Relaxed structures from a DFT study of an O vacancy near the interface of monoclinic HfO2(001) on amorphous SiO2

They can include metastable forms and reference structures, such as a clean host or a free molecule. Learned potentials proposed many of the starting structures, and made any amorphous part.

A periodic cell (Hf50O177Si39, charge +2), relaxed in r2SCAN:
266
Lattice="11.4649 0 0 0.1224 11.5557 0 0 0 26.6217" pbc="T T T"
O 0.536 4.085 0.039
O 10.482 1.846 0.09
O 2.893 8.644 0.075
O 7.944 8.854 0.117
O 3.438 11.319 0.083
O 1.191 6.737 0.205
O 6.128 4.158 0.288
O 2.779 2.294 0.505
O 9.655 5.296 0.547
O 0.597 9.311 0.493
O 7.447 0.256 0.627
O 5.491 7.004 0.736
Hf 5.674 11.403 0.653
Hf 3.577 6.785 0.901
Hf 10.003 9.023 0.956
Hf 0.777 2.239 1.194
Hf 7.743 4.506 1.21
Hf 9.124 0.795 1.381
Hf 4.707 3.193 1.357
Hf 2.404 10.098 1.527
Hf 0.141 5.59 1.564
Hf 6.834 8 1.668
O 1.185 0.314 1.769
O 8.293 2.7 1.798
O 3.606 4.916 1.752
O 5.844 9.727 1.883
O 10.643 7.365 2.008
O 5.472 1.464 2.365
O 10.129 10.702 2.399
O 0.917 3.776 2.533
O 7.757 6.169 2.465
O 3.288 8.355 2.56
O 10.814 1.759 2.729
O 8.619 8.678 2.725
O 6.29 4.043 2.808
O 1.658 6.272 2.849
O 3.85 10.972 2.774
O 3.533 2.855 3.219
O 10.336 5.123 3.238
O 8.144 0.57 3.289
O 1.242 9.736 3.264
O 5.887 7.58 3.495
Hf 0.212 0.004 3.626
Hf 7.132 2.302 3.65
Hf 2.628 4.624 3.676
Hf 9.502 6.971 3.69
Hf 4.832 9.349 3.726
Hf 3.974 1.058 4.003
Hf 10.872 3.36 4.122
Hf 1.777 7.939 4.11
Hf 8.665 10.312 4.077
Hf 6.323 5.691 4.154
O 1.934 0.796 4.408
O 8.863 3.044 4.493
O 4.324 5.384 4.498
O 6.654 10.039 4.45
O 11.23 7.557 4.578
O 5.862 1.31 5.033
O 10.548 10.545 5.046
O 1.31 3.644 5.104
O 8.226 5.925 5.129
O 3.65 8.245 5.162
O 11.145 1.47 5.331
O 4.367 10.727 5.343
O 6.599 3.773 5.365
O 2.067 6.083 5.447
O 8.943 8.386 5.377
O 3.588 2.068 5.899
O 1.365 8.993 5.914
O 10.51 4.39 5.964
O 8.284 11.284 5.952
O 5.969 6.581 6.066
Hf 1.59 1.746 6.258
Hf 8.5 4.038 6.295
Hf 10.853 8.659 6.303
Hf 6.279 10.954 6.276
Hf 3.94 6.357 6.374
Hf 9.909 0.43 6.688
Hf 5.319 2.735 6.679
Hf 3.109 9.67 6.718
Hf 0.785 5.068 6.767
Hf 7.71 7.346 6.769
O 2.134 11.463 7.039
O 8.964 2.227 7.131
O 6.697 9.098 7.086
O 4.407 4.544 7.195
O 11.337 6.886 7.255
O 10.881 10.293 7.646
O 6.206 1.045 7.66
O 1.666 3.386 7.731
O 8.603 5.63 7.811
O 4.001 7.968 7.773
O 0.097 1.328 7.948
O 7.011 3.592 7.934
O 4.783 10.515 7.932
O 9.354 8.203 8.037
O 2.467 5.915 8.079
O 4.285 2.431 8.546
O 2.005 9.324 8.504
O 8.873 0.106 8.566
O 11.117 4.731 8.639
O 6.655 7.008 8.7
Hf 7.888 1.842 8.891
Hf 5.675 8.79 8.923
Hf 1.075 11.144 8.861
Hf 3.302 4.17 8.959
Hf 10.292 6.566 9.005
Hf 4.694 0.577 9.277
Hf 7.06 5.121 9.273
Hf 9.397 9.848 9.341
Hf 0.122 2.906 9.378
Hf 2.503 7.608 9.404
O 2.691 0.252 9.669
O 7.4 9.572 9.658
O 9.584 2.525 9.873
O 0.571 7.127 9.891
O 5.154 4.97 9.981
O 11.277 10.132 10.212
O 6.577 0.772 10.262
O 1.966 3.168 10.323
O 4.427 7.665 10.431
O 0.417 1.009 10.547
O 7.268 3.25 10.498
O 5.125 10.174 10.516
O 2.78 5.535 10.686
O 8.463 5.536 10.742
O 9.781 7.877 10.756
O 4.295 1.621 11.057
O 2.146 8.831 11.116
O 8.961 10.837 11.193
O 11.158 3.958 11.261
Hf 2.294 1.181 11.528
Hf 9.124 3.618 11.63
Hf 7.051 10.345 11.588
Hf 4.429 5.899 11.655
Hf 0.197 8.271 11.702
Hf 6.102 2.134 11.787
Hf 10.743 11.513 11.848
Hf 3.882 9.442 11.95
Hf 1.469 4.524 12.092
O 7.31 8.447 12.107
O 3.059 11.125 12.349
Hf 8.661 7.019 12.405
O 4.985 3.865 12.496
O 1.448 6.831 12.57
O 10.999 9.803 12.712
O 9.614 1.665 12.767
O 7.21 0.628 12.863
O 2.53 2.852 12.851
O 7.582 3.052 13.04
O 3.956 7.642 13.035
O 0.713 0.628 13.116
O 9.354 4.972 13.129
O 5.498 10.446 13.103
O 3.201 5.348 13.325
O 10.56 7.078 13.256
O 4.788 1.557 13.583
Si 8.23 1.673 13.649
Si 3.993 3.06 13.556
O 0.451 4.722 13.734
Si 2.646 6.852 13.66
Si 10.591 5.563 14.034
Si 5.055 0.008 14.252
O 8.139 7 14.346
O 1.591 9.802 14.266
Si 0.855 11.29 14.464
O 10.795 11.074 15.019
O 3.869 3.457 15.066
O 2.217 7.386 15.114
O 3.942 10.978 15.066
O 8.2 1.664 15.264
O 6.153 0.23 15.392
O 8.931 9.207 15.526
O 10.388 5.38 15.613
Si 1.566 8.811 15.574
O 1.564 0.42 15.686
Si 8.253 7.73 15.776
O 11.478 8.699 15.973
Si 10.324 9.857 16.008
Si 6.893 1.377 16.252
Si 2.929 11.119 16.311
O 5.999 2.732 16.414
O 6.78 7.851 16.396
Si 4.603 3.575 16.496
O 4.769 5.161 16.728
O 2.43 9.608 16.697
O 9.099 7.013 16.985
Si 10.28 5.921 17.143
O 3.465 0.337 17.545
O 3.542 2.981 17.543
O 10.214 10.448 17.484
O 0.219 6.598 17.572
O 7.209 0.78 17.712
O 4.598 7.704 17.652
Si 6.108 8.312 17.783
Si 4.243 6.137 17.923
O 6.349 9.899 17.853
O 2.668 5.977 18.147
O 10.013 4.784 18.296
Si 3.101 1.686 18.39
O 1.524 1.665 18.7
Si 7.041 11.074 18.73
Si 1.26 6.398 18.795
Si 10.075 10.623 19.078
O 5.067 5.626 19.213
O 6.7 7.688 19.171
O 8.478 10.69 19.39
O 10.741 0.402 19.504
O 1.416 7.766 19.618
O 4.002 1.722 19.708
Si 10.748 4.43 19.739
O 0.686 5.239 19.76
O 10.791 9.386 19.847
Si 0.408 1.49 19.872
O 5.942 11.355 19.874
O 11.069 2.875 19.97
Si 6.2 6.42 20.045
O 7.452 5.466 20.348
Si 0.765 8.956 20.472
O 1.833 10.184 20.456
Si 4.844 0.777 20.706
O 9.853 4.87 21.013
O 1.21 1.05 21.233
O 5.889 1.697 21.512
O 5.488 6.807 21.461
O 3.699 0.011 21.595
Si 8.369 5.013 21.6
Si 2.213 11.275 21.609
O 5.25 4.179 21.965
O 0.556 8.511 22.023
O 7.78 3.591 22.174
Si 6.278 2.992 22.37
Si 5.047 5.683 22.54
O 8.316 6.178 22.752
O 1.716 10.629 23.038
O 3.548 5.804 23.07
Si 0.754 9.339 23.395
O 6.066 2.474 23.904
O 5.989 5.812 23.855
Si 7.379 6.579 24.025
O 10.783 9.798 23.965
O 10.121 0.695 24.317
O 1.697 4.699 24.346
O 7.105 8.145 24.282
O 11.234 2.984 24.399
Si 3.217 5.167 24.527
O 8.278 10.402 24.496
O 3.528 1.417 24.574
O 1.344 8.392 24.574
O 10.686 5.493 24.757
Si 9.807 10.76 24.792
Si 4.804 2.422 24.883
O 4.12 3.875 24.934
Si 0.324 4.36 25.046
Si 11.082 1.613 25.186
Si 7.273 9.406 25.29
O 8.112 6.005 25.371
O 1.116 1.077 25.674
O 3.464 6.22 25.677
O 5.938 10.191 25.714
Si 9.672 6.202 25.787
Si 2.754 1.089 25.96
O 10.131 7.713 26.013
Si 1.392 8.215 26.17
O 5.208 1.818 26.362
O 9.971 10.774 26.419

A periodic cell (Hf50O177Si39, charge -2, net moment 2 μB), relaxed in r2SCAN:
266
Lattice="11.4649 0 0 0.1224 11.5557 0 0 0 26.6217" pbc="T T T"
O 10.529 1.802 0.121
O 0.516 4.125 0.095
O 2.866 8.648 0.089
O 7.917 8.821 0.1
O 3.464 11.309 0.104
O 1.18 6.735 0.197
O 6.11 4.185 0.294
O 2.742 2.275 0.45
O 9.593 5.303 0.533
O 0.565 9.303 0.516
O 7.443 0.254 0.61
Hf 5.681 11.411 0.7
O 5.41 7.012 0.804
Hf 3.49 6.776 0.978
Hf 9.974 9.018 0.982
Hf 7.717 4.491 1.246
Hf 0.81 2.237 1.327
Hf 9.14 0.791 1.402
Hf 4.701 3.187 1.386
Hf 0.098 5.586 1.594
Hf 2.397 10.095 1.569
O 3.574 4.88 1.735
Hf 6.799 7.988 1.691
O 1.165 0.275 1.768
O 8.244 2.683 1.788
O 5.847 9.735 1.892
O 10.612 7.368 2.003
O 5.448 1.446 2.361
O 10.11 10.673 2.39
O 7.72 6.163 2.47
O 0.878 3.865 2.58
O 3.296 8.36 2.573
O 10.626 1.743 2.719
O 8.591 8.67 2.723
O 6.255 4.02 2.819
O 1.692 6.311 2.8
O 3.847 10.968 2.792
O 3.487 2.84 3.209
O 10.292 5.127 3.239
O 8.107 0.55 3.278
O 1.237 9.737 3.282
O 5.893 7.598 3.521
Hf 0.223 0.069 3.635
Hf 7.14 2.294 3.68
Hf 2.592 4.629 3.701
Hf 9.483 6.975 3.717
Hf 4.834 9.363 3.765
Hf 3.961 1.058 4.043
Hf 10.87 3.327 4.142
Hf 1.767 7.954 4.134
Hf 8.673 10.315 4.098
Hf 6.304 5.687 4.178
O 1.968 0.721 4.474
O 8.84 3.028 4.513
O 4.305 5.404 4.463
O 6.651 10.056 4.454
O 11.222 7.561 4.57
O 5.865 1.324 5.047
O 1.323 3.629 5.109
O 8.211 5.941 5.118
O 10.548 10.579 5.052
O 3.643 8.256 5.17
O 11.162 1.49 5.35
O 6.591 3.799 5.378
O 2.049 6.083 5.419
O 8.947 8.402 5.367
O 4.376 10.725 5.369
O 3.595 2.062 5.896
O 10.496 4.389 5.943
O 1.361 8.983 5.94
O 8.278 11.316 5.939
O 5.944 6.582 6.058
Hf 1.603 1.736 6.3
Hf 8.481 4.047 6.345
Hf 10.846 8.638 6.341
Hf 6.278 10.974 6.302
Hf 3.916 6.357 6.383
Hf 9.902 0.43 6.727
Hf 5.319 2.76 6.722
Hf 0.76 5.06 6.784
Hf 7.697 7.348 6.776
Hf 3.106 9.652 6.768
O 4.34 4.53 7.125
O 6.694 9.125 7.062
O 2.16 11.451 7.087
O 8.989 2.253 7.167
O 11.33 6.879 7.252
O 6.207 1.044 7.693
O 1.624 3.358 7.706
O 10.882 10.281 7.663
O 8.6 5.657 7.759
O 4.005 7.95 7.781
O 0.099 1.278 7.968
O 7.003 3.597 7.969
O 9.345 8.206 8.013
O 4.778 10.533 7.95
O 2.44 5.915 8.063
O 8.836 0.108 8.546
O 4.238 2.422 8.504
O 2.016 9.292 8.549
O 11.113 4.708 8.602
O 6.688 7.066 8.649
Hf 7.871 1.884 8.944
Hf 5.689 8.836 8.929
Hf 1.115 11.126 8.91
Hf 3.317 4.213 9.001
Hf 10.224 6.532 9.062
Hf 4.698 0.624 9.309
Hf 9.408 9.839 9.35
Hf 0.112 2.895 9.356
Hf 7.107 5.218 9.411
Hf 2.512 7.53 9.493
O 7.398 9.627 9.649
O 2.709 0.275 9.712
O 5.117 4.87 9.783
O 9.601 2.429 9.904
O 0.549 7.028 9.971
O 11.295 10.136 10.226
O 6.542 0.863 10.349
O 1.943 3.218 10.279
O 4.475 7.78 10.396
O 8.928 5.464 10.463
O 5.136 10.251 10.53
O 0.472 1.018 10.583
O 7.298 3.309 10.561
O 2.881 5.605 10.68
O 9.719 7.962 10.675
O 4.25 1.786 11.009
O 11.158 3.939 11.201
O 2.126 8.794 11.156
O 9 10.903 11.156
Hf 5.01 6.031 11.483
Hf 2.345 1.263 11.581
Hf 9.112 3.621 11.604
Hf 7.062 10.45 11.583
Hf 0.118 8.239 11.717
Hf 10.772 11.531 11.845
Hf 1.412 4.667 11.91
Hf 3.893 9.442 11.939
Hf 5.989 2.179 11.958
O 7.383 8.617 12.161
Hf 8.367 6.965 12.308
O 3.074 11.148 12.326
O 4.992 4.037 12.539
O 1.49 6.819 12.603
O 11.039 9.83 12.739
O 9.661 1.657 12.804
O 2.509 3.073 12.781
O 7.296 0.544 12.915
O 4.006 7.643 13.035
O 7.579 2.997 13.092
O 9.28 4.9 13.141
O 10.501 7.002 13.091
O 5.519 10.311 13.133
O 0.744 0.698 13.159
O 4.913 1.366 13.495
Si 3.738 3.81 13.556
O 0.418 4.708 13.623
Si 2.716 6.88 13.647
Si 8.267 1.633 13.652
O 3.146 5.32 13.723
Si 10.559 5.546 13.914
Si 5.235 11.493 14.225
O 8.169 7.024 14.33
O 1.618 9.867 14.291
Si 0.89 11.35 14.482
O 3.971 3.239 15.009
O 2.265 7.448 15.101
O 3.996 10.921 15.093
O 10.839 11.117 15.073
O 8.228 1.615 15.287
O 6.184 0.121 15.438
O 10.429 5.416 15.537
Si 1.587 8.841 15.555
O 8.943 9.242 15.561
O 1.62 0.453 15.716
Si 8.279 7.747 15.733
O 11.493 8.701 15.948
Si 10.354 9.87 16.001
Si 6.917 1.296 16.237
Si 2.971 11.104 16.298
Si 4.625 3.473 16.446
O 6.808 7.858 16.382
O 6.028 2.653 16.486
O 4.737 5.08 16.659
O 2.414 9.62 16.725
O 9.11 7.013 16.96
Si 10.297 5.924 17.057
O 3.533 2.938 17.507
O 10.257 10.422 17.504
O 3.496 0.29 17.573
O 0.219 6.606 17.554
O 4.605 7.636 17.596
O 7.256 0.72 17.719
Si 4.234 6.07 17.846
Si 6.104 8.272 17.753
O 6.314 9.857 17.9
O 2.66 5.946 18.121
O 10.035 4.77 18.221
Si 3.111 1.65 18.368
O 1.531 1.63 18.69
Si 7.05 11.036 18.729
Si 1.257 6.39 18.764
O 5.053 5.552 19.143
O 6.672 7.63 19.146
Si 10.082 10.592 19.084
O 8.483 10.628 19.4
O 10.728 0.385 19.526
O 1.428 7.745 19.615
O 4.006 1.723 19.698
Si 10.734 4.42 19.675
O 0.67 5.236 19.734
Si 0.408 1.473 19.853
O 11.073 2.867 19.924
O 10.802 9.366 19.871
O 5.966 11.358 19.886
Si 6.153 6.36 20
O 7.403 5.408 20.314
O 1.843 10.172 20.444
Si 0.783 8.935 20.477
Si 4.851 0.781 20.694
O 9.814 4.846 20.941
O 1.212 1.042 21.218
O 5.417 6.764 21.397
O 5.885 1.703 21.51
O 3.703 0.005 21.574
Si 8.343 5.008 21.566
Si 2.216 11.268 21.599
O 5.215 4.165 21.965
O 0.588 8.495 22.029
O 7.757 3.6 22.18
Si 6.255 2.993 22.389
Si 5.013 5.675 22.531
O 8.299 6.213 22.671
O 1.728 10.617 23.017
O 3.531 5.819 23.091
Si 0.747 9.346 23.404
O 6.001 5.831 23.799
O 6.05 2.47 23.91
O 10.762 9.828 23.903
Si 7.384 6.615 23.975
O 7.088 8.173 24.238
O 10.113 0.712 24.344
O 1.683 4.743 24.386
O 11.331 2.939 24.46
O 8.271 10.399 24.481
O 3.539 1.394 24.581
Si 3.209 5.189 24.569
O 1.321 8.418 24.591
O 10.66 5.439 24.76
Si 9.797 10.769 24.79
Si 4.788 2.419 24.909
O 4.112 3.876 24.892
Si 0.33 4.347 25.11
Si 11.139 1.558 25.24
O 8.12 6.023 25.289
Si 7.257 9.415 25.297
O 1.136 0.867 25.561
O 3.485 6.232 25.708
O 5.927 10.201 25.707
Si 9.662 6.199 25.778
Si 2.727 1.037 25.954
O 10.13 7.706 25.989
Si 1.366 8.223 26.198
O 5.217 1.841 26.375
O 9.964 10.741 26.401

A periodic cell (Hf50O177Si39, charge -2), relaxed in r2SCAN:
266
Lattice="11.4649 0 0 0.1224 11.5557 0 0 0 26.6217" pbc="T T T"
O 10.499 1.831 0.1
O 0.526 4.084 0.051
O 2.871 8.646 0.084
O 7.934 8.841 0.106
O 3.454 11.325 0.076
O 1.153 6.735 0.185
O 6.167 4.174 0.291
O 2.77 2.302 0.495
O 9.646 5.304 0.518
O 0.581 9.319 0.507
O 7.45 0.258 0.609
O 5.439 7.035 0.745
Hf 5.673 11.415 0.721
Hf 3.533 6.79 0.979
Hf 9.99 9.024 0.986
Hf 0.779 2.238 1.232
Hf 7.768 4.492 1.246
Hf 9.117 0.79 1.409
Hf 4.744 3.203 1.397
Hf 0.136 5.589 1.593
Hf 2.412 10.105 1.554
O 3.625 4.899 1.738
Hf 6.82 7.982 1.684
O 1.199 0.322 1.761
O 8.322 2.69 1.796
O 5.879 9.738 1.891
O 10.632 7.359 1.987
O 5.482 1.446 2.35
O 7.75 6.169 2.448
O 10.134 10.691 2.383
O 0.922 3.778 2.541
O 3.3 8.367 2.555
O 10.818 1.748 2.735
O 8.617 8.671 2.714
O 6.303 4.016 2.813
O 1.705 6.283 2.789
O 3.879 10.978 2.755
O 3.561 2.863 3.225
O 10.335 5.123 3.221
O 8.14 0.56 3.273
O 1.258 9.748 3.261
O 5.886 7.582 3.482
Hf 0.226 0.016 3.665
Hf 7.153 2.303 3.708
Hf 2.629 4.627 3.709
Hf 9.499 6.982 3.723
Hf 4.849 9.363 3.757
Hf 3.985 1.063 4.046
Hf 1.785 7.942 4.141
Hf 8.673 10.306 4.11
Hf 10.87 3.361 4.172
Hf 6.328 5.69 4.186
O 1.951 0.795 4.394
O 8.867 3.039 4.496
O 4.332 5.39 4.463
O 11.24 7.562 4.546
O 6.666 10.014 4.464
O 5.878 1.329 5.025
O 10.561 10.567 5.027
O 1.331 3.646 5.093
O 8.233 5.94 5.093
O 3.663 8.263 5.143
O 11.171 1.483 5.328
O 4.39 10.741 5.335
O 6.615 3.796 5.379
O 2.077 6.091 5.391
O 8.967 8.4 5.36
O 3.607 2.05 5.904
O 10.512 4.389 5.946
O 1.376 8.979 5.904
O 8.289 11.313 5.908
O 5.966 6.607 6.034
Hf 1.605 1.745 6.308
Hf 6.289 10.946 6.328
Hf 8.489 4.062 6.367
Hf 3.935 6.365 6.393
Hf 10.866 8.622 6.354
Hf 9.915 0.427 6.716
Hf 5.33 2.762 6.75
Hf 0.792 5.064 6.806
Hf 7.706 7.359 6.806
Hf 3.133 9.656 6.763
O 2.155 11.455 7.026
O 9 2.249 7.128
O 4.39 4.55 7.141
O 6.753 9.141 7.136
O 11.343 6.867 7.223
O 6.217 1.035 7.648
O 10.898 10.284 7.62
O 1.667 3.348 7.706
O 8.61 5.664 7.726
O 4.015 7.956 7.744
O 0.109 1.293 7.947
O 4.79 10.505 7.921
O 7.029 3.603 7.98
O 2.449 5.912 8.012
O 9.366 8.201 8.016
O 8.83 0.079 8.483
O 2.003 9.313 8.482
O 4.311 2.454 8.558
O 11.17 4.709 8.606
O 6.677 7.024 8.657
Hf 7.926 1.871 8.925
Hf 1.104 11.124 8.883
Hf 3.346 4.239 9.021
Hf 5.689 8.779 9.04
Hf 10.217 6.521 9.074
Hf 4.73 0.579 9.297
Hf 0.169 2.904 9.398
Hf 9.393 9.846 9.364
Hf 7.092 5.206 9.462
Hf 2.455 7.554 9.451
O 2.712 0.275 9.653
O 7.433 9.515 9.761
O 9.651 2.431 9.884
O 5.107 4.949 9.862
O 0.506 7.095 9.924
O 6.61 0.841 10.241
O 11.274 10.131 10.182
O 2.039 3.173 10.305
O 8.99 5.364 10.348
O 4.324 7.713 10.329
O 7.342 3.266 10.516
O 5.114 10.303 10.469
O 0.477 0.996 10.55
O 2.801 5.616 10.605
O 9.69 7.916 10.714
O 4.333 1.614 11.077
O 2.108 8.832 11.102
O 8.98 11.012 11.077
O 11.258 3.889 11.254
Hf 2.345 1.174 11.548
Hf 9.193 3.693 11.589
Hf 4.862 6.058 11.634
Hf 0.12 8.254 11.714
Hf 7.085 10.34 11.668
Hf 10.623 0.002 11.812
Hf 6.147 2.18 11.794
Hf 3.929 9.408 11.888
Hf 1.595 4.599 12.009
O 3.078 11.111 12.349
Hf 8.343 7.166 12.428
O 5.068 3.851 12.507
O 1.458 6.855 12.553
O 8.085 9.045 12.693
O 11.056 9.87 12.694
O 9.666 1.625 12.835
O 2.561 2.882 12.837
O 7.206 0.649 12.888
O 7.641 3.058 13.047
O 9.367 4.98 13.092
O 3.956 7.745 13.088
O 5.481 10.466 13.119
O 0.723 0.649 13.152
O 10.5 7.12 13.225
O 3.305 5.374 13.276
Si 4.018 3.127 13.521
O 4.781 1.59 13.617
Si 8.26 1.679 13.637
Si 2.698 6.85 13.589
O 0.496 4.786 13.654
Si 10.618 5.609 13.92
Si 5.019 0.039 14.228
O 1.586 9.78 14.271
O 8.008 6.906 14.396
Si 0.807 11.243 14.436
O 10.756 10.999 15.034
O 3.887 3.505 15.054
O 2.23 7.334 15.084
O 3.908 11.035 15.08
O 8.188 1.662 15.274
O 6.107 0.227 15.411
O 10.426 5.403 15.537
Si 1.583 8.75 15.531
O 8.92 9.1 15.634
O 1.472 0.352 15.726
Si 8.191 7.645 15.794
O 11.498 8.632 15.972
Si 10.33 9.769 16.002
Si 6.878 1.371 16.223
Si 2.871 11.08 16.292
O 6.73 7.831 16.447
O 5.991 2.727 16.457
Si 4.593 3.563 16.479
O 2.438 9.547 16.679
O 4.768 5.138 16.803
O 8.99 6.86 17.006
Si 10.244 5.848 17.066
O 3.509 2.945 17.505
O 10.251 10.365 17.497
O 3.372 0.28 17.577
O 0.121 6.586 17.606
O 7.205 0.772 17.7
O 4.533 7.702 17.68
Si 6.041 8.318 17.797
Si 4.177 6.134 17.933
O 6.277 9.905 17.876
O 2.597 5.963 18.121
O 10.021 4.668 18.215
Si 3.053 1.664 18.355
O 1.478 1.702 18.699
Si 7.022 11.078 18.705
Si 1.191 6.371 18.78
Si 10.058 10.584 19.064
O 6.614 7.716 19.209
O 4.939 5.668 19.285
O 8.456 10.663 19.365
O 10.716 0.375 19.492
O 1.363 7.722 19.637
O 3.954 1.714 19.684
Si 10.702 4.386 19.687
O 0.643 5.192 19.745
Si 0.372 1.471 19.861
O 10.753 9.374 19.901
O 5.953 11.389 19.881
O 11.01 2.841 20.011
Si 6.111 6.445 20.068
O 7.357 5.466 20.323
O 1.815 10.147 20.45
Si 0.736 8.925 20.486
Si 4.813 0.791 20.68
O 9.776 4.876 20.927
O 1.185 1.019 21.214
O 5.821 1.738 21.503
O 5.453 6.841 21.506
Si 8.309 5.031 21.554
Si 2.195 11.251 21.591
O 3.802 11.551 21.565
O 5.204 4.211 21.991
O 0.556 8.486 22.041
O 7.734 3.61 22.147
Si 6.231 3.017 22.376
Si 5.019 5.713 22.585
O 8.277 6.21 22.689
O 1.711 10.614 23.023
O 3.528 5.849 23.121
Si 0.739 9.336 23.407
O 6.056 2.483 23.901
O 5.996 5.83 23.868
O 10.759 9.814 23.925
Si 7.382 6.618 24.002
O 10.12 0.699 24.322
O 7.09 8.178 24.258
O 11.23 2.979 24.414
O 1.698 4.673 24.357
O 8.267 10.411 24.489
O 3.532 1.438 24.582
Si 3.203 5.183 24.577
O 1.327 8.411 24.589
O 10.701 5.499 24.746
Si 9.796 10.762 24.797
Si 4.805 2.438 24.909
O 4.138 3.899 24.919
Si 0.321 4.355 25.068
Si 11.091 1.601 25.204
O 8.145 6.035 25.307
Si 7.257 9.425 25.308
O 1.127 1.045 25.635
O 3.432 6.227 25.723
O 5.928 10.213 25.723
Si 9.689 6.225 25.776
Si 2.755 1.092 25.971
O 10.136 7.738 25.984
Si 1.37 8.222 26.194
O 5.218 1.843 26.372
O 9.972 10.761 26.407
